Relaxed structures from a DFT study of an N vacancy near the interface of Si3N4 on the polar faces of GaN

They can include metastable forms and reference structures, such as a clean host or a free molecule. Learned potentials proposed many of the starting structures, and made any amorphous part.

A periodic cell (Ga75H21N145Si50, net moment 1 μB), relaxed in HSE06:
291
Lattice="11.4786 0 0 -0.4415 11.4701 0 -0.2932 -0.2245 23.9293" pbc="T T T"
H 7.215 10.315 0.031
N 10.184 1.197 0.481
N -0.012 6.57 0.571
N 9.156 4.373 0.675
N 6.997 1.95 0.823
N 6.129 4.985 0.771
N 2.164 8.824 0.836
N 10.545 9.604 0.795
N 4.342 11.06 0.807
N 1.702 0.4 0.869
N 3.83 2.688 0.878
N 0.743 3.517 0.874
N 3.043 5.749 0.876
N 8.301 7.342 0.931
N 5.262 8.059 0.892
N 7.424 10.388 1.015
Ga 8.746 2.474 1.256
Ga 9.241 10.945 1.326
Ga 0.414 1.636 1.398
Ga 5.693 3.165 1.405
Ga 10.924 4.832 1.429
Ga 4.738 6.246 1.419
Ga 1.761 6.996 1.359
Ga 10.124 7.817 1.365
Ga 0.844 10.153 1.397
Ga 6.552 0.262 1.483
Ga 3.388 0.872 1.47
Ga 2.569 4.06 1.479
Ga 7.843 5.55 1.459
Ga 3.916 9.312 1.495
Ga 6.998 8.601 1.554
N 8.802 2.502 3.272
N 10.96 4.819 3.345
N 1.687 7.079 3.346
N 10.105 7.839 3.319
N 9.225 10.93 3.3
N 6.542 0.195 3.422
N 3.483 0.94 3.414
N 0.364 1.728 3.358
N 5.657 3.263 3.366
N 2.568 3.996 3.417
N 7.875 5.546 3.377
N 4.811 6.314 3.383
N 3.91 9.356 3.41
N 0.82 10.112 3.367
N 7.003 8.609 3.458
Ga 1.691 0.441 3.991
Ga 10.093 1.234 3.99
Ga 7.016 2.004 3.958
Ga 3.907 2.733 4.025
Ga 0.802 3.504 4.002
Ga 9.206 4.265 3.987
Ga 6.103 5.031 4.017
Ga 3.023 5.802 3.98
Ga -0.054 6.591 4.013
Ga 8.349 7.33 4.014
Ga 2.125 8.85 4.019
Ga 10.535 9.64 3.972
Ga 7.464 10.421 4.006
Ga 5.232 8.079 4.052
Ga 4.349 11.149 4.055
N 10.099 1.243 5.946
N 7.011 2.012 5.925
N 9.213 4.292 5.932
N 3.031 5.816 5.942
N 8.346 7.353 5.949
N 10.537 9.658 5.923
N 1.696 0.469 5.956
N 3.91 2.759 5.973
N 0.813 3.525 5.952
N 6.12 5.052 5.957
N -0.063 6.589 5.957
N 5.236 8.107 5.981
N 2.139 8.88 5.965
N 7.464 10.428 5.951
N 4.349 11.168 5.992
Ga 6.567 0.231 6.572
Ga 3.456 0.982 6.606
Ga 0.388 1.747 6.611
Ga 8.769 2.512 6.576
Ga 5.678 3.27 6.59
Ga 2.582 4.038 6.593
Ga 10.978 4.797 6.585
Ga 7.885 5.569 6.57
Ga 4.791 6.316 6.595
Ga 1.717 7.09 6.583
Ga 10.105 7.89 6.582
Ga 7.012 8.638 6.562
Ga 3.907 9.38 6.6
Ga 0.817 10.162 6.601
Ga 9.23 10.931 6.587
N 6.557 0.243 8.522
N 8.769 2.535 8.522
N 5.672 3.29 8.542
N 2.586 4.05 8.549
N 10.986 4.807 8.533
N 7.881 5.599 8.508
N 4.801 6.328 8.539
N 1.722 7.099 8.522
N 10.112 7.931 8.523
N 7.014 8.662 8.499
N 3.914 9.381 8.538
N 9.242 10.954 8.534
N 3.461 1 8.556
N 0.404 1.763 8.577
N 0.829 10.176 8.563
Ga 9.201 4.332 9.138
Ga -0.064 6.619 9.103
Ga 8.345 7.391 9.117
Ga 5.265 8.113 9.136
Ga 7.466 10.449 9.12
Ga 4.338 11.176 9.137
Ga 1.721 0.475 9.246
Ga 10.1 1.273 9.172
Ga 7.003 2.028 9.156
Ga 3.905 2.784 9.203
Ga 0.841 3.549 9.23
Ga 6.13 5.069 9.181
Ga 3.038 5.825 9.191
Ga 2.144 8.881 9.169
Ga 10.553 9.705 9.243
N -0.091 6.65 11.012
N 8.359 7.435 11.032
N 10.09 1.32 11.108
N 6.999 2.041 11.112
N 9.18 4.385 11.067
N 6.135 5.07 11.146
N 3.044 5.841 11.136
N 5.31 8.103 11.08
N 2.16 8.853 11.112
N 7.473 10.492 11.05
N 4.313 11.14 11.073
N 1.743 0.471 11.219
N 3.905 2.801 11.158
N 0.839 3.579 11.226
N 10.564 9.777 11.258
Ga 6.519 0.23 11.621
Ga 8.774 2.607 11.717
Ga 5.674 3.286 11.743
Ga 10.946 4.894 11.652
Ga 7.878 5.702 11.737
Ga 1.651 7.056 11.687
Ga 10.109 7.941 11.734
Ga 7.06 8.702 11.668
Ga 3.957 9.328 11.659
Ga 3.518 0.997 11.826
Ga 0.381 1.757 11.821
Ga 4.817 6.354 11.783
Ga 9.171 11.066 11.802
Ga 2.615 4.095 11.917
Ga 0.927 10.142 11.902
H 3.847 1.084 13.396
H 0.269 1.528 13.366
N 6.4 0.08 13.485
N 7.407 8.889 13.537
N 8.847 2.967 13.591
N 10.736 5.175 13.587
N 1.342 7.05 13.602
N 10.082 7.849 13.628
N 3.956 8.778 13.596
N 8.067 5.944 13.658
N 4.903 6.197 13.694
N 9.123 0.026 13.843
N 5.628 3.193 13.836
N 2.944 4.24 13.809
N 1.505 9.804 13.802
H 6.59 3.489 14.041
H -0.097 4.489 14.006
H 4.072 9.695 14.046
Si 9.066 4.633 14.101
Si 8.467 7.626 14.169
Si 2.285 8.302 14.18
Si 7.186 10.503 14.152
Si -0.235 6.788 14.258
Si 4.531 4.651 14.36
H 9.447 11.041 14.375
Si 5.814 1.384 14.486
H 0.488 2.63 14.46
Si 8.849 1.646 14.721
Si 4.808 7.586 14.687
N 0.555 3.377 15.152
Si 1.007 10.561 15.185
Si 2.157 3.931 15.3
N 1.717 0.739 15.547
N 7.284 1.577 15.485
N 3.152 7.665 15.67
N 10.829 10.61 15.698
N 4.921 0.656 15.834
N 9.194 4.314 15.753
N 10.174 1.754 15.894
N 8.507 7.959 15.876
N 6.971 10.39 15.855
N 3.344 2.845 15.962
N -0.392 6.757 16.022
N 5.697 7.94 15.983
Si 10.601 3.41 16.143
N 4.6 5.019 16.096
Si 0.034 0.751 16.303
Si 3.236 1.21 16.275
H 9.091 5.086 16.399
N 1.906 5.286 16.389
Si 7.049 8.744 16.43
Si 6.651 0.313 16.508
Si 3.363 6.149 16.651
N 1.506 9.687 16.659
Si 3.15 9.145 16.773
Si 9.818 7.597 16.9
Si 4.39 3.574 17.093
H 6.485 2.622 17.227
Si 0.452 5.705 17.191
Si -0.097 10.076 17.269
N 11.029 4.166 17.597
N 5.635 2.578 17.79
H 6.731 6.127 17.796
N 10.468 8.869 17.95
N 0.095 0.234 18.012
N 2.842 1.234 17.955
N 9.341 6.425 18.072
N 7.239 8.976 18.12
N 7.137 0.393 18.194
H 2.415 0.402 18.332
N 3.738 6.569 18.293
N 3.335 3.954 18.376
H 8.773 1.92 18.719
N 0.557 6.646 18.666
Si 7.842 6.009 18.758
Si 3.613 8.2 18.819
Si 7.562 10.502 18.879
Si 2.642 2.557 19.025
Si 9.966 3.822 18.992
Si 5.968 1.364 19.118
N 9.701 2.122 19.082
N 8.237 4.401 19.268
Si 10.546 0.657 19.415
Si 3.78 5.229 19.414
Si 10.494 6.43 19.373
N 9.165 10.673 19.485
Si 6.579 8.32 19.577
Si 10.214 9.24 19.635
N 2.211 8.512 19.785
N 4.906 8.503 19.843
N 5.05 0.034 19.879
N 1.176 2.813 19.957
N 10.783 4.864 20.078
Si 1.502 6.991 20.138
N 5.301 4.698 20.155
N 7.388 6.938 20.193
N 3.701 2.243 20.313
N 9.868 7.723 20.306
N 6.822 9.913 20.318
N 6.425 2.393 20.442
Si 7.021 4.018 20.4
N 2.326 5.481 20.362
N 2.172 0.189 20.546
Si 0.921 4.419 20.633
N 0.044 9.759 20.687
Si 1.788 9.926 20.73
Si 4.987 10.007 20.752
Si 3.792 0.627 20.869
Si 4.909 3.179 20.904
Si 1.165 1.471 21.12
N 11.04 0.838 21.203
H -0.327 10.598 21.151
Si 8.644 7.356 21.446
H 0.153 8.117 21.59
N 0.615 7.21 21.669
N 3.304 10.005 21.68
Si 7.38 10.112 21.941
N 7.306 4.302 22.137
N 8.435 0.272 22.188
N 0.623 4.708 22.341
N 8.227 8.714 22.344
N 9.458 5.978 22.364
N 5.655 10.233 22.397
H 7.622 0.805 22.505
N 4.134 0.936 22.529
Si 9.846 1.207 22.533
N 10.073 2.956 22.547
N 4.536 3.584 22.513
H 5.428 6.1 22.535
N 1.674 2.243 22.582
Si -0.273 6.126 22.699
Si 8.913 4.341 22.823
Si 5.762 4.724 22.954
Si 4.162 10.846 23.003
Si 3.417 2.372 23.09
Si 0.332 3.252 23.092
H 1.921 8.595 23.747
H 10.179 9.36 23.706
H 5.004 7.874 23.804
H 7.975 7.271 23.851

A periodic cell (Ga75H21N145Si50, net moment 1 μB), relaxed in HSE06:
291
Lattice="11.4786 0 0 -0.4415 11.4701 0 -0.2932 -0.2245 23.9293" pbc="T T T"
H 7.212 10.316 0.033
N 10.181 1.197 0.483
N -0.015 6.571 0.573
N 9.153 4.373 0.677
N 6.995 1.95 0.825
N 6.127 4.986 0.773
N 2.161 8.825 0.838
N 10.542 9.604 0.797
N 4.339 11.061 0.81
N 1.699 0.4 0.871
N 3.827 2.688 0.881
N 0.74 3.518 0.876
N 3.04 5.749 0.878
N 8.298 7.342 0.933
N 5.259 8.059 0.894
N 7.421 10.388 1.017
Ga 8.743 2.474 1.258
Ga 9.238 10.946 1.328
Ga 0.411 1.636 1.4
Ga 5.69 3.165 1.407
Ga 10.921 4.832 1.431
Ga 4.735 6.247 1.421
Ga 1.758 6.996 1.361
Ga 10.121 7.817 1.367
Ga 0.841 10.154 1.4
Ga 6.55 0.263 1.486
Ga 3.386 0.873 1.473
Ga 2.566 4.06 1.481
Ga 7.84 5.55 1.462
Ga 3.913 9.312 1.497
Ga 6.995 8.601 1.557
N 8.799 2.502 3.274
N 10.957 4.82 3.347
N 1.684 7.08 3.349
N 10.102 7.839 3.321
N 9.222 10.931 3.302
N 6.539 0.196 3.424
N 3.48 0.94 3.417
N 0.361 1.729 3.36
N 5.654 3.264 3.369
N 2.565 3.997 3.419
N 7.873 5.546 3.379
N 4.809 6.314 3.385
N 3.907 9.356 3.412
N 0.817 10.113 3.369
N 7 8.609 3.46
Ga 1.688 0.441 3.993
Ga 10.09 1.234 3.992
Ga 7.014 2.005 3.96
Ga 3.904 2.734 4.027
Ga 0.799 3.504 4.004
Ga 9.203 4.266 3.989
Ga 6.1 5.032 4.02
Ga 3.02 5.803 3.982
Ga -0.057 6.591 4.015
Ga 8.346 7.33 4.016
Ga 2.122 8.85 4.021
Ga 10.532 9.641 3.974
Ga 7.461 10.421 4.008
Ga 5.229 8.08 4.054
Ga 4.346 11.15 4.057
N 10.096 1.244 5.948
N 7.008 2.013 5.927
N 9.21 4.293 5.934
N 3.028 5.817 5.944
N 10.534 9.658 5.926
N 1.693 0.469 5.958
N 3.907 2.759 5.975
N 0.811 3.526 5.954
N 6.117 5.052 5.959
N -0.066 6.59 5.959
N 8.343 7.353 5.952
N 5.233 8.107 5.983
N 2.137 8.88 5.967
N 7.461 10.428 5.953
N 4.346 11.169 5.994
Ga 6.564 0.232 6.574
Ga 3.453 0.982 6.608
Ga 0.385 1.747 6.613
Ga 8.766 2.512 6.579
Ga 5.675 3.27 6.593
Ga 2.579 4.038 6.595
Ga 10.975 4.797 6.588
Ga 7.882 5.569 6.572
Ga 4.788 6.317 6.597
Ga 1.714 7.09 6.585
Ga 10.102 7.89 6.584
Ga 7.009 8.638 6.565
Ga 3.904 9.381 6.602
Ga 0.814 10.163 6.603
Ga 9.228 10.932 6.589
N 6.554 0.243 8.525
N 8.766 2.536 8.524
N 5.669 3.291 8.544
N 10.984 4.808 8.535
N 7.878 5.6 8.511
N 4.798 6.328 8.542
N 1.719 7.099 8.524
N 10.109 7.932 8.526
N 7.011 8.662 8.502
N 3.911 9.381 8.54
N 9.239 10.954 8.536
N 3.458 1 8.558
N 0.401 1.764 8.58
N 2.583 4.05 8.551
N 0.826 10.177 8.565
Ga 9.198 4.332 9.14
Ga -0.067 6.619 9.105
Ga 8.342 7.391 9.119
Ga 5.262 8.113 9.139
Ga 7.463 10.449 9.122
Ga 4.335 11.177 9.14
Ga 1.718 0.476 9.248
Ga 10.098 1.274 9.174
Ga 7.001 2.028 9.159
Ga 3.902 2.784 9.206
Ga 0.838 3.549 9.232
Ga 6.127 5.069 9.184
Ga 3.035 5.826 9.193
Ga 2.142 8.881 9.171
Ga 10.55 9.706 9.246
N -0.094 6.65 11.015
N 8.356 7.435 11.034
N 10.087 1.321 11.11
N 6.997 2.042 11.114
N 9.177 4.385 11.069
N 6.133 5.07 11.148
N 3.041 5.842 11.139
N 5.307 8.103 11.082
N 2.157 8.854 11.115
N 7.471 10.493 11.053
N 4.31 11.14 11.075
N 1.74 0.472 11.221
N 3.902 2.801 11.16
N 0.836 3.579 11.229
N 10.561 9.778 11.26
Ga 6.516 0.231 11.623
Ga 8.772 2.607 11.719
Ga 5.671 3.286 11.745
Ga 10.943 4.894 11.655
Ga 7.875 5.703 11.74
Ga 1.648 7.057 11.689
Ga 10.106 7.942 11.736
Ga 7.057 8.702 11.671
Ga 3.954 9.328 11.661
Ga 3.515 0.997 11.829
Ga 0.378 1.757 11.824
Ga 4.815 6.354 11.785
Ga 9.168 11.066 11.804
Ga 2.612 4.096 11.92
Ga 0.925 10.143 11.905
H 3.842 1.085 13.399
H 0.265 1.527 13.368
N 6.397 0.08 13.488
N 7.404 8.89 13.539
N 8.845 2.967 13.593
N 10.733 5.176 13.589
N 1.339 7.051 13.604
N 10.079 7.85 13.63
N 3.953 8.778 13.598
N 8.065 5.944 13.661
N 4.901 6.197 13.696
N 9.12 0.027 13.845
N 5.626 3.194 13.838
N 2.941 4.24 13.812
N 1.503 9.805 13.804
H 6.588 3.489 14.043
H -0.1 4.49 14.009
H 4.069 9.695 14.048
Si 9.063 4.633 14.104
Si 8.464 7.626 14.172
Si 2.283 8.302 14.182
Si 7.183 10.503 14.154
Si -0.238 6.789 14.261
Si 4.528 4.652 14.362
H 9.444 11.042 14.378
Si 5.811 1.384 14.488
H 0.486 2.629 14.463
Si 8.847 1.646 14.723
Si 4.805 7.586 14.689
N 0.553 3.377 15.154
Si 1.005 10.561 15.188
Si 2.155 3.931 15.302
N 1.715 0.739 15.549
N 7.281 1.577 15.487
N 3.149 7.666 15.672
N 10.826 10.61 15.7
N 4.919 0.656 15.837
N 9.192 4.314 15.755
N 10.171 1.754 15.896
N 8.504 7.959 15.878
N 6.968 10.39 15.857
N 3.341 2.845 15.964
N -0.395 6.758 16.024
N 5.694 7.941 15.985
Si 10.599 3.41 16.145
N 4.597 5.02 16.098
Si 0.031 0.751 16.306
Si 3.234 1.21 16.277
H 9.088 5.086 16.401
N 1.903 5.287 16.391
Si 7.047 8.745 16.432
Si 6.648 0.314 16.511
Si 3.36 6.149 16.653
N 1.503 9.687 16.661
Si 3.148 9.145 16.776
Si 9.816 7.597 16.903
Si 4.388 3.575 17.095
H 6.483 2.624 17.231
Si 0.449 5.705 17.194
Si -0.1 10.076 17.271
N 11.026 4.166 17.599
N 5.632 2.579 17.792
H 6.728 6.127 17.798
N 0.092 0.234 18.015
N 2.84 1.235 17.957
N 10.465 8.869 17.952
N 9.339 6.425 18.074
N 7.237 8.977 18.122
N 7.134 0.394 18.197
H 2.413 0.403 18.335
N 3.735 6.57 18.295
N 3.332 3.954 18.379
H 8.77 1.921 18.723
N 0.555 6.646 18.668
Si 7.84 6.009 18.76
Si 3.61 8.2 18.821
Si 7.559 10.502 18.881
Si 2.639 2.557 19.027
Si 9.963 3.823 18.994
Si 5.965 1.365 19.12
N 9.698 2.123 19.084
N 8.235 4.401 19.27
Si 10.543 0.657 19.418
Si 3.777 5.23 19.417
Si 10.491 6.431 19.375
N 9.163 10.673 19.487
Si 6.576 8.321 19.579
Si 10.212 9.24 19.637
N 2.208 8.512 19.788
N 4.904 8.504 19.845
N 5.047 0.034 19.881
N 1.173 2.813 19.959
N 10.78 4.864 20.08
Si 1.499 6.991 20.14
N 5.298 4.699 20.157
N 7.385 6.939 20.195
N 3.698 2.243 20.315
N 9.866 7.723 20.308
N 6.819 9.913 20.32
N 6.422 2.393 20.445
Si 7.018 4.018 20.402
N 2.323 5.481 20.364
N 2.169 0.19 20.549
Si 0.918 4.42 20.635
N 0.041 9.759 20.689
Si 1.785 9.927 20.732
Si 4.984 10.008 20.755
Si 3.79 0.627 20.871
Si 4.906 3.18 20.906
Si 1.162 1.471 21.122
N 11.037 0.838 21.205
H -0.33 10.598 21.154
Si 8.641 7.356 21.448
H 0.15 8.118 21.592
N 0.612 7.211 21.672
N 3.302 10.005 21.682
Si 7.377 10.112 21.943
N 7.303 4.302 22.139
N 8.432 0.272 22.19
N 0.62 4.708 22.343
N 8.224 8.714 22.347
N 9.455 5.979 22.366
N 5.652 10.234 22.399
H 7.619 0.805 22.507
N 4.131 0.936 22.531
Si 9.843 1.207 22.535
N 10.07 2.956 22.549
N 4.533 3.585 22.515
H 5.426 6.101 22.537
N 1.671 2.243 22.584
Si -0.275 6.126 22.701
Si 8.91 4.341 22.825
Si 5.76 4.724 22.957
Si 4.159 10.847 23.005
Si 3.415 2.373 23.092
Si 0.329 3.252 23.094
H 1.919 8.595 23.75
H 10.176 9.36 23.708
H 5.001 7.874 23.806
H 7.973 7.272 23.853

A periodic cell (Ga75H21N145Si50, charge -1), relaxed in HSE06:
291
Lattice="11.4786 0 0 -0.4415 11.4701 0 -0.2932 -0.2245 23.9293" pbc="T T T"
H 7.214 10.317 0.027
N 10.177 1.196 0.48
N -0.018 6.569 0.567
N 9.15 4.371 0.675
N 6.992 1.95 0.826
N 6.124 4.986 0.77
N 2.159 8.823 0.833
N 10.54 9.603 0.792
N 4.337 11.057 0.806
N 1.696 0.399 0.873
N 3.822 2.687 0.876
N 0.736 3.517 0.871
N 3.038 5.748 0.878
N 8.296 7.342 0.93
N 5.257 8.058 0.89
N 7.419 10.388 1.013
Ga 8.743 2.473 1.251
Ga 9.235 10.946 1.321
Ga 0.408 1.636 1.393
Ga 5.685 3.165 1.399
Ga 10.918 4.832 1.424
Ga 4.734 6.245 1.416
Ga 1.754 6.995 1.353
Ga 10.12 7.814 1.359
Ga 0.839 10.152 1.394
Ga 6.545 0.261 1.477
Ga 3.385 0.871 1.465
Ga 2.562 4.058 1.473
Ga 7.837 5.549 1.456
Ga 3.911 9.311 1.492
Ga 6.993 8.601 1.55
N 8.799 2.502 3.27
N 10.958 4.82 3.342
N 1.684 7.08 3.343
N 10.102 7.839 3.315
N 9.223 10.93 3.297
N 6.539 0.195 3.418
N 3.481 0.94 3.411
N 0.361 1.729 3.356
N 5.654 3.264 3.363
N 2.564 3.997 3.414
N 7.873 5.547 3.375
N 4.809 6.315 3.38
N 3.908 9.356 3.407
N 0.818 10.111 3.364
N 7 8.609 3.455
Ga 1.689 0.441 3.988
Ga 10.091 1.234 3.988
Ga 7.014 2.005 3.953
Ga 3.904 2.734 4.022
Ga 0.799 3.505 4
Ga 9.204 4.266 3.984
Ga 6.1 5.032 4.015
Ga 3.02 5.803 3.977
Ga -0.056 6.592 4.011
Ga 8.347 7.331 4.011
Ga 2.122 8.849 4.017
Ga 10.532 9.64 3.97
Ga 7.461 10.422 4.003
Ga 5.23 8.08 4.051
Ga 4.347 11.15 4.053
N 10.099 1.245 5.942
N 7.011 2.014 5.92
N 0.814 3.527 5.949
N 9.214 4.295 5.929
N 3.031 5.818 5.938
N 8.347 7.356 5.947
N 10.537 9.658 5.92
N 7.464 10.429 5.948
N 1.696 0.47 5.952
N 3.91 2.76 5.97
N 6.12 5.054 5.954
N -0.062 6.591 5.954
N 5.236 8.109 5.978
N 2.14 8.882 5.961
N 4.349 11.17 5.988
Ga 6.566 0.233 6.572
Ga 3.456 0.982 6.608
Ga 0.388 1.749 6.611
Ga 8.77 2.514 6.575
Ga 5.677 3.272 6.589
Ga 2.583 4.04 6.594
Ga 10.98 4.8 6.587
Ga 7.886 5.571 6.569
Ga 4.791 6.319 6.597
Ga 1.718 7.092 6.585
Ga 10.106 7.891 6.584
Ga 7.012 8.64 6.564
Ga 3.907 9.383 6.602
Ga 0.818 10.163 6.602
Ga 9.231 10.932 6.586
N 6.559 0.247 8.519
N 8.774 2.539 8.517
N 5.674 3.294 8.537
N 2.589 4.053 8.547
N 10.992 4.812 8.531
N 7.885 5.602 8.504
N 4.803 6.332 8.538
N 1.726 7.103 8.52
N 10.117 7.933 8.522
N 7.017 8.665 8.497
N 3.917 9.385 8.536
N 9.246 10.955 8.53
N 3.464 1.001 8.554
N 0.407 1.766 8.573
N 0.832 10.176 8.559
Ga 9.206 4.336 9.14
Ga -0.056 6.624 9.111
Ga 8.349 7.394 9.119
Ga 5.266 8.118 9.144
Ga 7.47 10.454 9.122
Ga 4.341 11.178 9.147
Ga 1.723 0.474 9.248
Ga 10.104 1.274 9.174
Ga 7.008 2.033 9.155
Ga 3.908 2.785 9.208
Ga 0.846 3.551 9.234
Ga 6.133 5.073 9.182
Ga 3.039 5.83 9.2
Ga 2.149 8.884 9.18
Ga 10.558 9.708 9.251
N -0.077 6.655 11.017
N 8.365 7.438 11.029
N 7.479 10.501 11.046
N 10.096 1.321 11.105
N 7.009 2.052 11.103
N 9.19 4.391 11.064
N 6.143 5.075 11.139
N 3.047 5.845 11.14
N 5.315 8.11 11.081
N 2.168 8.859 11.115
N 4.321 11.145 11.078
N 1.741 0.468 11.208
N 3.912 2.803 11.156
N 0.846 3.58 11.225
N 10.568 9.779 11.255
Ga 6.526 0.242 11.623
Ga 8.785 2.611 11.717
Ga 5.68 3.293 11.741
Ga 10.957 4.9 11.659
Ga 7.885 5.707 11.741
Ga 1.662 7.069 11.716
Ga 10.117 7.944 11.74
Ga 7.067 8.71 11.67
Ga 3.962 9.334 11.689
Ga 3.512 0.996 11.837
Ga 0.389 1.755 11.822
Ga 4.823 6.359 11.788
Ga 9.179 11.067 11.814
Ga 2.622 4.097 11.927
Ga 0.934 10.141 11.929
H 3.768 1.07 13.399
H 0.284 1.526 13.364
N 6.444 0.13 13.485
N 7.441 8.912 13.523
N 8.88 2.969 13.586
N 10.755 5.18 13.588
N 1.358 7.064 13.623
N 10.093 7.846 13.627
N 3.969 8.786 13.599
N 8.083 5.944 13.656
N 4.911 6.19 13.683
N 9.157 0.028 13.843
N 5.66 3.215 13.826
N 2.955 4.229 13.814
N 1.491 9.799 13.803
H 6.615 3.542 14.016
H -0.079 4.493 14.011
Si 9.088 4.637 14.101
H 4.066 9.679 14.104
Si 8.477 7.635 14.173
Si 2.306 8.317 14.235
Si 7.208 10.52 14.151
Si -0.219 6.796 14.268
Si 4.538 4.659 14.363
H 9.478 11.037 14.383
Si 5.893 1.442 14.501
H 0.503 2.622 14.469
Si 8.897 1.648 14.722
Si 4.798 7.574 14.698
N 0.567 3.382 15.146
Si 1.014 10.522 15.22
Si 2.17 3.923 15.311
N 7.35 1.591 15.501
N 1.736 0.705 15.572
N 3.199 7.643 15.667
N 10.809 10.614 15.693
N 4.991 0.758 15.827
N 9.213 4.312 15.75
N 6.974 10.391 15.849
N 10.207 1.755 15.899
N 5.777 7.868 15.934
N 8.53 7.974 15.872
N 3.336 2.824 15.974
N -0.396 6.747 16.028
Si 10.621 3.409 16.145
N 4.596 5.007 16.096
Si 0.055 0.734 16.313
Si 3.272 1.173 16.274
H 9.103 5.079 16.4
N 1.909 5.281 16.395
Si 7.057 8.741 16.418
Si 6.663 0.322 16.501
Si 3.363 6.165 16.645
Si 3.198 9.336 16.7
N 1.419 9.59 16.667
Si 9.814 7.587 16.906
Si 4.386 3.567 17.092
H 6.484 2.624 17.237
Si 0.458 5.704 17.193
Si -0.13 10.039 17.259
N 11.034 4.162 17.604
N 5.643 2.601 17.814
H 6.72 6.115 17.792
N 0.084 0.214 18.02
N 2.869 1.22 17.963
N 10.409 8.863 17.963
N 9.331 6.409 18.073
N 7.227 8.973 18.112
N 7.133 0.392 18.196
H 2.449 0.384 18.338
N 3.727 6.574 18.288
N 3.336 3.948 18.384
H 8.769 1.917 18.711
N 0.546 6.643 18.67
Si 3.579 8.242 18.732
Si 7.83 6.003 18.756
Si 7.549 10.494 18.877
Si 2.642 2.549 19.022
Si 9.961 3.819 18.991
Si 5.965 1.363 19.119
N 9.694 2.119 19.084
N 8.229 4.397 19.274
Si 10.537 0.647 19.406
Si 3.771 5.241 19.404
Si 10.484 6.426 19.372
N 9.146 10.671 19.501
Si 6.543 8.315 19.558
Si 10.193 9.235 19.642
N 2.195 8.518 19.773
N 4.873 8.51 19.81
N 5.045 0.039 19.89
N 1.169 2.811 19.953
N 10.773 4.859 20.082
Si 1.503 6.999 20.128
N 5.292 4.7 20.164
N 7.367 6.939 20.186
N 3.679 2.245 20.334
N 9.856 7.713 20.313
N 6.804 9.901 20.314
Si 7.006 4.015 20.398
N 2.319 5.483 20.36
N 2.161 0.185 20.548
N 6.412 2.39 20.453
Si 0.918 4.42 20.625
N 0.024 9.754 20.697
Si 1.772 9.918 20.718
Si 4.967 9.995 20.738
Si 3.782 0.624 20.871
Si 4.896 3.181 20.904
Si 1.156 1.469 21.113
N 11.03 0.838 21.203
H -0.343 10.595 21.159
Si 8.624 7.352 21.439
H 0.146 8.116 21.588
N 0.61 7.209 21.668
N 3.289 10 21.679
Si 7.362 10.101 21.933
N 7.296 4.301 22.14
N 8.425 0.261 22.191
N 0.616 4.705 22.338
N 8.21 8.706 22.349
N 9.446 5.975 22.367
N 5.641 10.221 22.394
H 7.61 0.798 22.499
N 4.122 0.929 22.536
Si 9.837 1.202 22.521
N 10.06 2.953 22.549
N 4.529 3.582 22.519
H 5.419 6.102 22.539
N 1.661 2.238 22.583
Si -0.281 6.124 22.687
Si 8.904 4.34 22.82
Si 5.754 4.723 22.95
Si 4.15 10.837 22.995
Si 3.407 2.369 23.084
Si 0.322 3.249 23.086
H 1.916 8.596 23.744
H 10.175 9.359 23.702
H 7.971 7.275 23.848
H 5 7.875 23.802
